Relaxed point defects in GeSn2O6 (P21/c)

Each is one defect in a periodic cell, named by the atoms that it adds and removes. Nearby atoms may have rearranged, and its site needn't be the most stable one. Unless it was free, the lattice is the bulk crystal's, which may come from another functional.

O in place of one Sn atom (Ge10O61Sn19, charge -2), loosely relaxed in r2SCAN:
90
Lattice="-8.0212 0 5.5055 -7.4219 -4.666 -5.5914 -0.2997 -9.3319 5.5484" pbc="T T T"
Ge -7.378 -4.656 -5.496
O -6.982 -5.833 -4.185
Ge -7.579 -6.942 -2.895
O -9.324 -6.211 -2.932
O -5.911 -3.088 -2.691
Sn -10.129 -4.641 -1.899
O -8.355 -8.293 -1.568
O -8.338 -3.686 -1.582
O -6.98 -10.639 -1.28
O -6.963 -5.992 -1.288
Sn -5.218 -7.004 -0.959
Sn -5.178 -2.329 -1.016
O -11.113 -7.801 -0.757
O -3.346 -3.268 -0.76
O -9.434 -10.112 -0.181
O -9.394 -5.496 -0.165
O -1.713 -0.775 -0.163
Ge -7.723 -9.333 -0.061
Ge -7.71 -4.654 -0.052
O -6.055 -8.495 0.114
O -6.036 -3.845 0.09
O -4.391 -6.038 0.633
O -4.433 -1.458 0.704
Sn -10.259 -11.685 0.864
Sn -10.217 -7.049 0.897
O -12.111 -6.124 0.884
Sn -2.558 -2.324 0.864
O -8.486 -12.642 1.187
O -8.445 -7.998 1.188
O -0.852 -3.426 1.243
O -8.406 -3.289 1.155
O -7.133 -10.297 1.485
O -7.098 -5.66 1.509
Sn -13.067 -9.385 1.822
Sn -5.323 -9.38 1.833
Sn -5.329 -4.649 1.829
O -11.191 -13.14 1.947
O -11.058 -3.749 1.937
O -11.189 -8.478 1.98
O -3.499 -8.384 2.006
O -12.805 -5.472 2.047
O -3.5 -3.737 2.014
O -9.537 -10.853 2.602
O -9.499 -6.181 2.592
O -1.842 -6.126 2.609
Ge -7.833 -11.684 2.734
Ge -7.847 -2.305 2.71
O -13.973 -7.872 2.847
Ge -7.852 -7.006 2.75
O -6.18 -7.819 2.878
O -6.166 -3.117 2.901
O -12.092 -5.799 3.25
O -12.302 -10.248 3.483
O -4.518 -10.174 3.511
O -4.541 -5.531 3.489
Sn -10.36 -4.553 3.536
Sn -2.665 -9.265 3.649
O -4.582 -0.851 3.565
Sn -10.446 -9.353 3.659
Sn -2.711 -4.575 3.673
O -8.645 -8.329 3.953
O -8.576 -3.648 3.957
O -7.308 -1.313 4.236
O -7.285 -10.623 4.32
O -7.251 -5.997 4.286
Sn -13.244 -11.725 4.634
Sn -5.462 -6.962 4.608
O -11.312 -12.494 4.69
O -11.378 -7.903 4.746
Sn -5.573 -2.219 4.708
O -3.615 -7.848 4.775
O -9.706 -5.498 5.28
O -9.702 -10.133 5.388
O -14.072 -13.254 5.537
Ge -8.016 -9.317 5.497
Ge -8.048 -4.661 5.514
O -6.341 -8.476 5.655
O -6.36 -3.838 5.678
O -12.392 -10.726 6.195
O -4.692 -6.103 6.28
Sn -10.563 -11.69 6.405
Sn -10.577 -6.986 6.377
O -8.792 -7.968 6.711
O -7.433 -5.67 7.039
O -7.417 -10.284 7.063
Sn -5.629 -9.352 7.388
O -9.814 -10.801 8.123
Ge -8.189 -6.993 8.283
O -6.488 -7.773 8.378
O -8.936 -8.285 9.486

O in place of one Sn atom (Ge10O61Sn19, charge -4), loosely relaxed in r2SCAN:
90
Lattice="-8.0212 0 5.5055 -7.4219 -4.666 -5.5914 -0.2997 -9.3319 5.5484" pbc="T T T"
Ge -7.339 -4.677 -5.455
O -6.943 -5.74 -4.063
Ge -7.572 -6.926 -2.878
O -9.338 -6.214 -2.941
O -4.918 -5.182 -1.993
Sn -10.136 -4.636 -1.914
O -8.327 -8.362 -1.658
O -8.335 -3.678 -1.612
O -6.976 -10.643 -1.295
O -7.145 -6.103 -1.18
Sn -5.153 -2.4 -1.09
Sn -5.216 -6.904 -0.979
O -11.042 -7.889 -0.834
O -3.292 -3.228 -0.779
O -9.409 -10.15 -0.219
Ge -7.736 -9.277 -0.082
O -9.452 -5.417 -0.15
Ge -7.739 -4.673 -0.062
O -1.685 -0.766 -0.149
O -6.058 -8.458 0.089
O -6.069 -3.824 0.086
O -4.436 -1.471 0.649
O -12.147 -6.129 0.712
O -4.389 -6.085 0.704
Sn -10.264 -11.667 0.839
Sn -10.374 -6.95 0.904
Sn -2.552 -2.319 0.863
O -8.512 -7.957 1.114
O -8.492 -12.618 1.168
O -0.811 -3.373 1.201
O -8.417 -3.297 1.167
O -7.162 -10.235 1.468
O -7.077 -5.659 1.494
Sn -5.319 -9.372 1.794
Sn -13.066 -9.34 1.8
Sn -5.327 -4.644 1.809
O -11.183 -13.129 1.916
O -11.173 -8.515 1.967
O -3.487 -8.399 2.017
O -3.482 -3.769 1.963
O -11.135 -3.726 1.962
O -9.423 -6.14 2.535
O -9.556 -10.845 2.592
O -1.843 -6.154 2.584
Ge -7.853 -11.646 2.714
Ge -7.856 -7.027 2.677
Ge -7.841 -2.306 2.723
O -6.224 -12.323 2.753
O -13.952 -7.836 2.845
O -6.193 -7.839 2.86
O -6.153 -3.114 2.888
O -11.69 -6.035 3.31
O -12.314 -10.269 3.441
O -4.517 -10.183 3.485
O -4.549 -5.55 3.463
Sn -10.362 -4.566 3.517
O -4.561 -0.861 3.464
Sn -2.702 -4.609 3.644
Sn -10.471 -9.354 3.667
Sn -2.66 -9.277 3.655
O -8.663 -8.344 3.926
O -8.571 -3.662 3.938
O -7.28 -10.627 4.319
O -7.262 -6.021 4.266
O -7.295 -1.344 4.261
Sn -13.252 -11.716 4.601
Sn -5.477 -6.956 4.588
O -11.319 -12.476 4.663
Sn -5.497 -2.218 4.692
O -11.439 -8.032 4.84
O -3.632 -7.857 4.764
O -9.684 -5.493 5.3
O -9.7 -10.176 5.377
O -14.081 -13.221 5.511
Ge -8.022 -9.337 5.476
Ge -8.035 -4.667 5.499
O -6.348 -8.48 5.627
O -6.355 -3.872 5.636
O -12.395 -10.728 6.168
O -4.706 -6.103 6.264
Sn -10.578 -11.726 6.415
Sn -10.576 -7.007 6.352
O -8.784 -7.979 6.679
O -7.431 -5.663 7.046
O -7.418 -10.289 7.059
Sn -5.62 -9.356 7.338
O -9.81 -10.803 8.12
Ge -8.186 -7 8.274
O -6.488 -7.792 8.35
O -8.936 -8.292 9.453

O in place of one Sn atom (Ge10O61Sn19, charge -1, atomic moments summing to 0.9 μB), loosely relaxed in r2SCAN:
90
Lattice="-8.0212 0 5.5055 -7.4219 -4.666 -5.5914 -0.2997 -9.3319 5.5484" pbc="T T T"
O -6.904 -5.874 -4.181
O -9.284 -6.187 -2.949
Ge -7.594 -6.998 -2.828
O -5.91 -3.101 -2.688
Sn -10.127 -4.637 -1.899
O -8.365 -8.308 -1.566
O -8.338 -3.69 -1.575
O -6.983 -10.646 -1.274
O -6.975 -6.003 -1.278
Sn -5.183 -2.334 -1.012
Sn -5.228 -7.011 -0.946
O -3.346 -3.271 -0.758
O -11.112 -7.797 -0.748
O -9.433 -10.116 -0.171
O -9.404 -5.499 -0.162
O -1.676 -0.786 -0.147
Ge -7.67 -13.958 0.004
Ge -7.722 -9.347 -0.045
Ge -7.72 -4.65 -0.041
O -6.055 -8.506 0.119
O -6.044 -3.849 0.092
O -4.387 -6.029 0.62
O -4.432 -1.462 0.707
Sn -10.256 -11.695 0.869
Sn -10.209 -7.051 0.9
O -12.162 -6.141 0.893
Sn -2.567 -2.326 0.871
O -8.477 -12.666 1.194
O -8.442 -7.999 1.192
O -0.809 -3.366 1.227
O -8.422 -3.289 1.158
O -7.132 -10.308 1.494
O -7.108 -5.66 1.515
Sn -13.057 -9.389 1.819
Sn -5.326 -9.385 1.845
Sn -5.329 -4.654 1.823
O -11.189 -13.149 1.947
O -12.796 -5.331 1.946
O -11.054 -3.774 1.932
O -11.19 -8.472 1.972
O -3.496 -8.392 1.995
O -3.49 -3.74 2.026
O -9.535 -10.862 2.603
O -9.519 -6.188 2.607
O -1.844 -6.131 2.612
Ge -7.831 -11.688 2.74
Ge -7.856 -2.302 2.703
Ge -7.852 -7.005 2.757
O -13.961 -7.872 2.851
O -6.18 -7.819 2.88
O -6.175 -3.119 2.882
O -12.21 -5.719 3.188
O -12.297 -10.237 3.49
O -4.516 -10.178 3.521
O -4.553 -5.531 3.49
Sn -10.354 -4.554 3.547
O -4.575 -0.858 3.558
Sn -10.439 -9.344 3.65
Sn -2.668 -9.271 3.651
Sn -2.725 -4.601 3.687
O -8.642 -8.329 3.954
O -8.572 -3.646 3.956
O -7.304 -1.319 4.245
O -7.287 -10.628 4.324
O -7.254 -6 4.293
Sn -13.242 -11.719 4.631
Sn -5.46 -6.972 4.611
O -11.321 -12.502 4.698
O -11.366 -7.849 4.702
Sn -5.562 -2.247 4.663
O -3.606 -7.851 4.773
O -9.707 -5.472 5.299
O -9.714 -10.119 5.392
O -14.058 -13.261 5.55
Ge -8.018 -9.317 5.497
Ge -8.029 -4.662 5.504
O -6.342 -8.482 5.657
O -6.346 -3.84 5.671
O -12.4 -10.738 6.206
O -4.688 -6.111 6.281
Sn -10.57 -11.686 6.403
Sn -10.574 -6.988 6.373
O -8.787 -7.962 6.71
O -7.436 -5.652 7.046
O -7.424 -10.283 7.069
Sn -5.63 -9.35 7.388
O -9.828 -10.812 8.131
Ge -8.186 -6.987 8.277
O -6.488 -7.772 8.384
O -8.932 -8.292 9.484

O in place of one Sn atom (Ge10O61Sn19, charge -3, atomic moments summing to 0.9 μB), loosely relaxed in r2SCAN:
90
Lattice="-8.0212 0 5.5055 -7.4219 -4.666 -5.5914 -0.2997 -9.3319 5.5484" pbc="T T T"
Ge -7.334 -4.689 -5.44
O -6.918 -5.742 -4.031
Ge -7.581 -6.946 -2.88
O -9.332 -6.222 -2.943
O -4.944 -5.019 -1.978
Sn -10.131 -4.638 -1.915
O -8.326 -8.366 -1.648
O -8.32 -3.694 -1.614
O -6.984 -10.651 -1.289
O -7.097 -6.112 -1.174
Sn -5.157 -2.357 -1.061
O -11.045 -7.895 -0.86
Sn -5.264 -7.013 -0.938
O -3.288 -3.225 -0.799
O -9.425 -10.153 -0.218
O -9.427 -5.434 -0.162
O -1.675 -0.768 -0.152
Ge -7.748 -9.323 -0.077
Ge -7.734 -4.667 -0.054
O -6.064 -8.527 0.109
O -6.049 -3.848 0.068
O -4.419 -6.078 0.648
O -12.103 -6.155 0.739
O -4.436 -1.477 0.673
Sn -10.264 -11.688 0.835
Sn -10.329 -6.995 0.85
Sn -2.551 -2.325 0.855
O -8.497 -7.963 1.118
O -8.49 -12.635 1.174
O -8.41 -3.293 1.163
O -7.179 -10.258 1.484
O -7.103 -5.651 1.514
Sn -13.054 -9.354 1.792
Sn -5.336 -9.402 1.83
Sn -5.336 -4.643 1.816
O -11.18 -13.141 1.914
O -3.476 -3.793 1.94
O -11.121 -3.744 1.944
O -11.173 -8.509 1.962
O -3.495 -8.409 1.983
O -9.562 -10.865 2.592
O -9.498 -6.184 2.563
O -1.844 -6.151 2.571
Ge -7.857 -11.662 2.719
Ge -7.876 -7.024 2.698
Ge -7.823 -2.288 2.719
O -6.212 -12.31 2.776
O -13.938 -7.831 2.838
O -6.203 -7.838 2.856
O -6.14 -3.099 2.885
O -11.905 -5.869 3.318
O -4.549 -5.565 3.447
O -12.319 -10.244 3.463
O -4.506 -10.168 3.507
Sn -10.295 -4.527 3.492
O -4.561 -0.851 3.485
Sn -10.458 -9.358 3.647
Sn -2.646 -9.267 3.642
Sn -2.703 -4.62 3.63
O -8.657 -8.347 3.921
O -8.533 -3.653 3.94
O -7.291 -10.629 4.328
O -7.27 -6.024 4.273
O -7.288 -1.34 4.271
Sn -13.25 -11.719 4.607
Sn -5.476 -6.966 4.582
O -11.309 -12.47 4.661
O -3.625 -7.856 4.749
Sn -5.493 -2.208 4.71
O -11.405 -7.938 4.752
O -9.7 -5.479 5.276
O -9.712 -10.151 5.378
O -14.083 -13.223 5.522
Ge -8.022 -9.328 5.478
Ge -8.026 -4.669 5.507
O -6.344 -8.488 5.629
O -6.347 -3.87 5.643
O -12.402 -10.742 6.187
Sn -10.58 -6.999 6.347
O -4.705 -6.119 6.263
Sn -10.572 -11.714 6.409
O -8.784 -7.968 6.666
O -8.826 -3.373 6.703
O -7.432 -5.658 7.049
O -7.42 -10.282 7.063
Sn -5.621 -9.351 7.353
O -9.809 -10.813 8.124
Ge -8.185 -7.004 8.27
O -6.484 -7.782 8.353
O -8.931 -8.288 9.439

O in place of one Sn atom (Ge10O61Sn19, charge +1, atomic moments summing to 0.8 μB), loosely relaxed in r2SCAN:
90
Lattice="-8.0212 0 5.5055 -7.4219 -4.666 -5.5914 -0.2997 -9.3319 5.5484" pbc="T T T"
O -6.942 -5.89 -4.195
O -9.285 -6.191 -2.935
Ge -7.625 -7.031 -2.754
O -5.968 -3.199 -2.68
Sn -10.13 -4.641 -1.905
O -8.367 -8.331 -1.56
O -8.322 -3.683 -1.59
O -6.993 -10.667 -1.255
O -6.969 -5.998 -1.278
Sn -5.185 -2.31 -0.985
Sn -5.22 -7.019 -0.941
O -11.099 -7.782 -0.757
O -3.341 -3.244 -0.79
O -9.437 -10.123 -0.16
O -9.4 -5.497 -0.173
O -1.698 -0.781 -0.161
Ge -7.729 -13.938 -0.052
Ge -7.727 -9.369 -0.036
Ge -7.725 -4.661 -0.037
O -6.054 -8.533 0.106
O -6.056 -3.835 0.076
O -4.389 -6.028 0.619
O -4.433 -1.474 0.727
Sn -10.282 -11.702 0.86
Sn -10.179 -7.058 0.89
O -12.154 -6.173 0.949
Sn -2.561 -2.32 0.88
O -8.483 -12.668 1.184
O -8.421 -8.008 1.192
O -8.458 -3.301 1.161
O -7.127 -10.335 1.518
O -7.106 -5.65 1.511
Sn -13.047 -9.37 1.82
Sn -5.331 -9.363 1.838
Sn -5.326 -4.65 1.818
O -11.192 -13.161 1.944
O -12.662 -5.274 1.936
O -10.981 -3.874 1.868
O -11.175 -8.475 1.95
O -3.493 -8.418 1.97
O -3.467 -3.757 2.011
O -9.564 -10.865 2.597
O -9.51 -6.196 2.614
O -1.848 -6.14 2.622
Ge -7.881 -11.656 2.732
Ge -7.867 -2.299 2.704
O -13.955 -7.841 2.848
Ge -7.84 -7.002 2.754
O -6.17 -7.805 2.876
O -6.182 -3.106 2.866
O -12.193 -5.66 3.217
O -12.295 -10.2 3.506
O -4.543 -10.204 3.498
O -4.571 -5.516 3.499
Sn -10.428 -9.311 3.635
Sn -2.697 -9.28 3.64
Sn -10.331 -4.582 3.594
O -4.593 -0.831 3.582
Sn -2.739 -4.62 3.697
O -8.618 -8.338 3.945
O -8.565 -3.646 3.951
O -7.285 -10.649 4.299
O -7.259 -6.001 4.3
O -7.299 -1.306 4.27
Sn -13.227 -11.68 4.606
Sn -5.467 -6.97 4.616
Sn -5.545 -2.265 4.639
O -11.325 -12.501 4.697
O -11.346 -7.817 4.688
O -3.617 -7.853 4.757
O -9.692 -5.438 5.348
O -9.711 -10.105 5.374
Ge -8.02 -9.303 5.5
Ge -7.994 -4.665 5.501
O -14.088 -13.23 5.596
O -6.339 -8.504 5.652
O -6.324 -3.835 5.666
O -12.43 -10.794 6.252
O -4.706 -6.123 6.294
Sn -10.567 -11.65 6.372
Sn -10.572 -6.985 6.382
O -8.779 -7.952 6.705
O -8.763 -3.276 6.705
O -7.44 -10.29 7.067
O -7.435 -5.627 7.066
Sn -5.638 -9.352 7.393
O -9.862 -10.846 8.134
Ge -8.191 -6.981 8.273
O -6.498 -7.785 8.409
O -8.944 -8.308 9.465

Ge in place of one O atom (Ge11O59Sn20, charge +2), loosely relaxed in r2SCAN:
90
Lattice="-8.0212 0 5.5055 -7.4219 -4.666 -5.5914 -0.2997 -9.3319 5.5484" pbc="T T T"
O -6.823 -5.67 -4.09
O -9.228 -6.185 -2.96
Ge -7.554 -7 -2.841
Sn -10.186 -4.78 -1.848
O -8.312 -8.33 -1.613
O -8.462 -3.758 -1.37
O -6.98 -5.977 -1.283
Sn -5.186 -6.933 -0.961
Sn -5.084 -2.301 -0.874
O -11.021 -7.897 -0.823
O -3.295 -3.241 -0.777
O -9.366 -10.158 -0.17
O -1.666 -0.887 -0.208
Ge -7.686 -9.316 -0.121
O -9.401 -5.581 -0.125
O -6.039 -3.864 0.031
O -6.032 -8.455 0.055
Ge -7.731 -4.767 0.05
O -12.092 -6.134 0.644
O -4.422 -6.102 0.73
O -4.334 -1.433 0.754
O -8.428 -12.721 0.947
Sn -10.243 -11.706 0.854
Sn -10.245 -7.097 0.873
Sn -2.497 -2.382 0.899
O -8.438 -8.061 1.207
O -8.44 -3.349 1.202
O -6.94 -10.349 1.325
O -7.085 -5.691 1.536
Sn -13.075 -9.382 1.793
Sn -5.247 -9.273 1.753
Sn -13.005 -4.751 1.754
Sn -5.304 -4.669 1.829
O -11.111 -13.145 2.005
Ge -7.046 -12.078 1.983
O -11.265 -8.399 1.978
O -3.439 -8.422 2.016
O -11.159 -3.827 1.954
O -3.439 -3.804 1.991
O -9.746 -10.744 2.606
O -9.533 -6.258 2.623
O -1.808 -6.183 2.667
Ge -7.857 -2.338 2.718
O -13.901 -7.786 2.803
Ge -7.846 -7.047 2.755
O -6.174 -3.154 2.837
O -6.175 -7.864 2.899
O -4.564 -10.298 3.41
O -12.309 -10.125 3.505
O -12.234 -5.555 3.456
O -4.527 -5.555 3.487
O -4.587 -0.922 3.508
Sn -10.488 -9.171 3.649
Sn -10.37 -4.668 3.612
Ge -8.43 -11.385 3.687
Sn -2.703 -9.338 3.656
Sn -2.68 -4.654 3.683
O -8.6 -3.688 3.937
O -8.598 -8.398 3.985
O -14.982 -10.681 4.211
O -7.267 -6.037 4.285
O -7.248 -1.416 4.28
Sn -13.16 -11.624 4.527
O -7.099 -10.556 4.603
Sn -5.446 -6.95 4.613
Sn -5.462 -2.38 4.602
O -11.35 -12.588 4.735
O -11.353 -7.858 4.826
O -3.618 -7.925 4.791
O -9.504 -10.398 5.149
O -9.693 -5.47 5.37
Ge -8 -0.1 5.367
O -14.078 -13.165 5.525
Ge -8.008 -4.682 5.493
Ge -7.973 -9.202 5.643
O -6.323 -3.901 5.625
O -6.314 -8.404 5.735
O -12.343 -10.755 6.193
O -4.655 -6.108 6.286
Sn -10.561 -11.747 6.407
Sn -10.588 -6.929 6.453
O -8.824 -7.975 6.72
O -8.738 -3.336 6.716
O -7.431 -5.679 7.047
O -7.418 -10.24 7.163
Sn -5.571 -9.329 7.396
O -9.839 -10.845 8.083
Ge -8.155 -7.01 8.287
O -6.451 -7.781 8.395
O -8.893 -8.416 9.395

Ge in place of one O atom (Ge11O59Sn20, charge +4), loosely relaxed in r2SCAN:
90
Lattice="-8.0212 0 5.5055 -7.4219 -4.666 -5.5914 -0.2997 -9.3319 5.5484" pbc="T T T"
Ge -7.456 -4.667 -5.423
O -6.805 -5.694 -4.011
Ge -7.57 -7.085 -2.882
O -9.237 -6.214 -2.945
O -5.9 -3.215 -2.697
Sn -10.147 -4.672 -1.897
O -8.302 -8.385 -1.642
O -8.309 -3.715 -1.623
O -6.915 -6.164 -1.309
Sn -5.115 -7.129 -1.018
Sn -5.17 -2.393 -0.982
O -11.08 -7.869 -0.845
O -3.337 -3.283 -0.746
Ge -7.621 -4.862 -0.335
O -9.398 -10.129 -0.192
O -9.363 -5.454 -0.16
Ge -7.731 -9.321 -0.052
O -1.695 -0.818 -0.091
O -6.042 -8.564 0.055
O -6.122 -3.853 0.083
O -4.417 -6.173 0.641
O -12.125 -6.106 0.596
O -4.361 -1.445 0.629
Sn -10.288 -7.033 0.832
Sn -10.274 -11.608 0.877
Sn -2.538 -2.378 0.901
O -8.443 -7.929 1.125
O -8.498 -12.64 1.171
O -7.138 -10.326 1.492
O -7.284 -5.385 1.582
Sn -12.996 -9.321 1.706
Sn -12.997 -4.702 1.743
Sn -5.234 -4.74 1.748
Sn -5.36 -9.358 1.805
O -11.151 -13.044 2.002
O -11.164 -8.464 1.982
O -11.127 -3.795 2.032
O -3.461 -3.792 1.98
O -3.561 -8.411 2.114
Ge -7.953 -3.57 2.28
O -9.522 -10.861 2.609
O -9.586 -6.216 2.595
O -1.819 -6.165 2.632
Ge -7.846 -11.675 2.687
O -13.912 -7.885 2.766
O -6.228 -7.76 2.794
Ge -7.945 -7.07 2.762
O -6.223 -3.277 2.813
O -12.295 -10.302 3.387
O -12.314 -5.628 3.416
O -4.504 -5.582 3.431
O -4.577 -0.893 3.393
O -4.634 -10.269 3.468
Sn -10.452 -9.408 3.653
Sn -10.514 -4.795 3.738
Sn -2.7 -4.616 3.672
Sn -2.914 -9.328 3.826
O -8.656 -8.381 3.942
O -8.692 -3.821 3.943
O -14.972 -10.701 4.238
O -7.239 -10.716 4.238
O -7.307 -6.023 4.255
O -7.287 -1.155 4.274
Sn -5.491 -6.917 4.54
Sn -5.535 -2.297 4.508
Sn -13.18 -11.686 4.574
O -11.325 -12.58 4.805
O -11.312 -7.988 4.789
O -3.686 -7.866 4.87
Ge -7.943 -9.38 5.336
O -9.622 -10.226 5.376
O -9.693 -5.619 5.421
Ge -8.033 -4.725 5.502
O -6.344 -8.465 5.564
O -6.377 -3.84 5.573
O -14.103 -13.133 5.653
O -12.386 -10.764 6.224
O -4.711 -6.099 6.229
Sn -10.563 -11.656 6.494
Sn -10.595 -7.109 6.48
O -8.776 -3.372 6.675
O -7.318 -10.309 6.949
O -8.754 -8.165 6.903
O -7.366 -5.687 7.01
Sn -5.466 -9.28 7.219
O -9.818 -10.581 8.146
Ge -8.252 -9.632 8.324
Ge -8.136 -6.797 8.259
O -6.657 -8.031 8.445
O -8.981 -8.389 9.482

Ge in place of one O atom (Ge11O59Sn20, charge +6), loosely relaxed in r2SCAN:
90
Lattice="-8.0212 0 5.5055 -7.4219 -4.666 -5.5914 -0.2997 -9.3319 5.5484" pbc="T T T"
Ge -7.453 -4.664 -5.356
O -6.817 -5.648 -3.937
O -9.246 -6.134 -2.914
Ge -7.596 -7.022 -2.799
O -5.891 -3.154 -2.717
Sn -10.162 -4.617 -1.882
O -8.322 -8.374 -1.647
O -8.308 -3.663 -1.632
O -7.04 -10.765 -1.286
O -6.907 -6.14 -1.258
Sn -5.1 -7.149 -1.058
Sn -5.179 -2.313 -1.005
O -11.053 -7.876 -0.823
O -3.361 -3.26 -0.698
Ge -7.611 -4.79 -0.355
O -9.415 -10.126 -0.199
Ge -7.727 -9.368 -0.116
O -9.347 -5.362 -0.116
O -1.684 -0.774 -0.138
O -6.066 -8.561 0.024
O -6.117 -3.79 0.047
O -4.388 -6.197 0.592
O -12.109 -6.081 0.625
O -4.413 -1.399 0.643
Sn -10.281 -6.988 0.84
Sn -10.283 -11.601 0.862
Sn -2.584 -2.24 0.927
O -8.492 -12.606 1.145
O -8.471 -7.954 1.088
O -0.805 -3.236 1.237
O -7.176 -10.291 1.492
O -7.205 -5.372 1.543
Sn -5.057 -4.643 1.562
Sn -12.993 -9.313 1.691
Sn -5.39 -9.347 1.779
Sn -13.001 -4.668 1.755
O -11.132 -13.052 1.968
O -3.541 -8.472 2.022
O -11.167 -8.432 1.979
O -11.075 -3.79 1.997
O -3.367 -3.733 1.993
O -9.541 -10.86 2.599
O -9.488 -6.162 2.599
O -1.845 -6.228 2.627
Ge -7.852 -11.632 2.688
O -13.939 -7.858 2.738
Ge -7.997 -7.294 2.723
O -6.248 -7.795 2.801
O -6.121 -3.318 2.841
Ge -7.422 -4.482 3.094
O -4.552 -5.545 3.343
O -12.339 -10.273 3.376
O -4.606 -10.25 3.429
O -12.303 -5.605 3.407
O -4.59 -0.864 3.4
Sn -10.496 -9.442 3.64
Sn -2.891 -9.302 3.747
Sn -10.528 -4.742 3.735
Sn -2.709 -4.653 3.672
O -8.705 -8.404 3.955
O -8.709 -3.74 4.013
O -7.297 -5.959 4.136
O -7.257 -10.652 4.253
O -7.265 -1.306 4.412
Sn -13.25 -11.685 4.516
Sn -5.436 -6.932 4.493
Sn -5.447 -2.297 4.55
O -11.305 -7.988 4.743
O -11.371 -12.532 4.775
O -3.625 -7.827 4.796
O -9.651 -10.252 5.383
Ge -7.985 -9.332 5.402
O -9.706 -5.551 5.435
O -6.353 -8.426 5.545
O -6.445 -3.867 5.549
O -14.107 -13.176 5.618
Ge -8.175 -4.602 5.785
O -12.526 -10.77 6.184
O -4.722 -6.082 6.184
Sn -10.576 -7.129 6.424
Sn -10.742 -11.569 6.451
O -8.762 -8.081 6.72
O -7.324 -10.287 6.981
O -7.405 -5.66 7.059
Sn -5.49 -9.213 7.231
O -9.863 -10.78 8.135
Ge -8.166 -6.927 8.207
Ge -8.257 -10.051 8.442
O -6.577 -7.924 8.394
O -8.9 -8.553 9.294

Ge in place of one O atom (Ge11O59Sn20, charge +3, atomic moments summing to 0.8 μB), loosely relaxed in r2SCAN:
90
Lattice="-8.0212 0 5.5055 -7.4219 -4.666 -5.5914 -0.2997 -9.3319 5.5484" pbc="T T T"
O -6.83 -5.642 -4.065
O -9.23 -6.195 -2.963
Ge -7.564 -7.018 -2.821
Sn -10.184 -4.781 -1.869
O -8.306 -8.345 -1.617
O -8.394 -3.785 -1.469
O -6.982 -6.002 -1.265
O -11 -7.884 -0.85
Sn -5.19 -6.957 -0.934
Sn -5.082 -2.325 -0.911
O -3.29 -3.251 -0.781
O -9.373 -10.153 -0.17
O -1.678 -0.898 -0.208
Ge -7.693 -9.317 -0.116
O -9.403 -5.544 -0.134
Ge -7.723 -4.768 0.044
O -6.044 -3.865 0.026
O -6.026 -8.491 0.056
O -12.075 -6.147 0.61
O -4.423 -6.122 0.747
O -4.348 -1.45 0.733
Sn -10.264 -11.7 0.846
Sn -10.219 -7.096 0.844
Sn -2.504 -2.393 0.897
O -8.487 -12.73 0.977
O -8.427 -8.044 1.2
O -8.453 -3.337 1.167
O -7 -10.325 1.374
O -7.089 -5.678 1.54
Sn -13.07 -9.369 1.788
Sn -5.259 -9.271 1.775
Sn -12.98 -4.866 1.791
Sn -5.3 -4.67 1.821
Ge -7.018 -12.087 1.859
O -11.251 -8.395 1.947
O -11.128 -13.13 2.007
O -3.437 -8.436 2.005
O -11.201 -3.836 1.976
O -3.437 -3.815 1.984
O -9.663 -10.729 2.582
O -9.538 -6.256 2.613
O -1.806 -6.197 2.674
Ge -7.858 -2.33 2.708
O -13.885 -7.765 2.795
Ge -7.843 -7.027 2.753
O -6.18 -3.143 2.819
O -6.179 -7.851 2.9
O -4.553 -10.3 3.408
O -12.27 -10.131 3.482
O -12.222 -5.577 3.5
O -4.54 -5.535 3.497
O -4.592 -0.911 3.509
Sn -10.471 -9.143 3.618
Sn -10.357 -4.67 3.621
Sn -2.706 -9.33 3.658
Sn -2.68 -4.667 3.675
Ge -8.502 -11.377 3.784
O -8.591 -3.677 3.932
O -8.599 -8.383 3.995
O -14.972 -10.687 4.229
O -7.272 -6.031 4.291
O -7.222 -1.376 4.285
Sn -13.135 -11.606 4.515
O -7.095 -10.548 4.506
Sn -5.451 -6.94 4.612
Sn -5.451 -2.401 4.575
O -11.327 -12.579 4.733
O -11.347 -7.868 4.825
O -3.627 -7.918 4.782
O -9.51 -10.413 5.147
O -9.686 -5.47 5.377
Ge -8.033 -0.11 5.386
Ge -8.003 -4.68 5.5
Ge -7.967 -9.183 5.636
O -6.321 -3.895 5.623
O -14.143 -13.015 5.728
O -6.309 -8.411 5.727
O -12.374 -10.766 6.209
O -4.664 -6.107 6.289
Sn -10.598 -11.751 6.442
Sn -10.581 -6.938 6.453
O -8.817 -7.982 6.734
O -8.727 -3.327 6.714
O -7.413 -10.26 7.119
O -7.421 -5.681 7.062
Sn -5.57 -9.344 7.382
O -9.836 -10.841 8.086
Ge -8.15 -7.012 8.301
O -6.462 -7.826 8.441
O -8.895 -8.412 9.425
